Relaxed surfaces of TaNbHf2C4 (P2/m)

Miller indices refer to the conventional cell with roughly a = 5.6 Å, b = 3.2 Å, c = 5.6 Å, beta = 109.4°. A slab's termination, or an adsorbate's site, needn't be the most stable one. Unless it was free, the lattice is the bulk crystal's, which may come from another functional.

A (10-1) slab (12 C, 6 Hf, 3 Nb and 3 Ta atoms), relaxed in r2SCAN with the first 8 atoms held:
24
Lattice="3.2131 0 0 0 6.4378 0 0 0 26.4278" pbc="T T F"
Hf 1.607 1.616 12.082
C 0 3.254 12.113
Nb 1.607 4.835 12.082
C 0 6.415 12.051
C 1.607 4.798 14.338
Hf 0 0.012 14.357
C 1.607 1.665 14.377
Ta 0 3.231 14.357
C 0 0.03 7.547
C 0 3.164 7.509
Hf 1.607 4.821 7.594
Nb 1.607 1.598 7.69
C 1.607 1.571 9.768
Hf 0 3.239 9.85
C 1.607 4.866 9.793
Ta 0 6.41 9.844
Nb 1.607 1.657 16.595
C 0 3.216 16.635
Hf 1.607 4.825 16.592
C 0 0.04 16.681
Ta 0 0.031 18.745
Hf 0 3.241 18.845
C 1.607 1.584 18.916
C 1.607 4.918 18.937

A (111) slab (20 C, 10 Hf, 5 Nb and 5 Ta atoms), relaxed in r2SCAN:
40
Lattice="6.428 0 0 -0.0044 6.4404 0 0 0 24.1571" pbc="T T F"
C 4.812 1.641 7.527
C 1.611 4.755 7.509
C 4.809 4.756 7.522
C 1.611 1.639 7.556
Hf 3.209 6.425 7.595
Hf 6.421 6.423 7.604
Ta 3.212 3.198 7.703
Nb 6.423 3.193 7.7
C 0.007 0.017 9.79
C 3.204 0.019 9.773
C 0.005 3.179 9.751
C 3.203 3.179 9.75
Ta 1.609 1.563 9.869
Nb 4.815 1.559 9.882
Hf 4.814 4.849 9.868
Hf 1.604 4.85 9.866
C 1.595 1.592 12.042
Ta 0 0 12.079
Nb 3.214 0 12.079
C 4.831 1.592 12.057
Hf -0.002 3.22 12.079
Hf 3.212 3.22 12.079
C 1.593 4.848 12.1
C 4.829 4.849 12.115
Hf 1.609 1.591 14.289
Hf 4.819 1.59 14.291
Nb 1.609 4.881 14.275
Ta 4.814 4.877 14.288
C 3.221 3.261 14.407
C 6.419 3.262 14.406
C 3.219 6.422 14.384
C 6.416 6.423 14.367
Nb 0.001 3.247 16.457
Ta 3.212 3.242 16.454
Hf 0.003 0.017 16.553
Hf 3.214 0.016 16.562
C 1.615 1.685 16.635
C 4.813 1.686 16.648
C 1.612 4.799 16.63
C 4.813 4.802 16.601
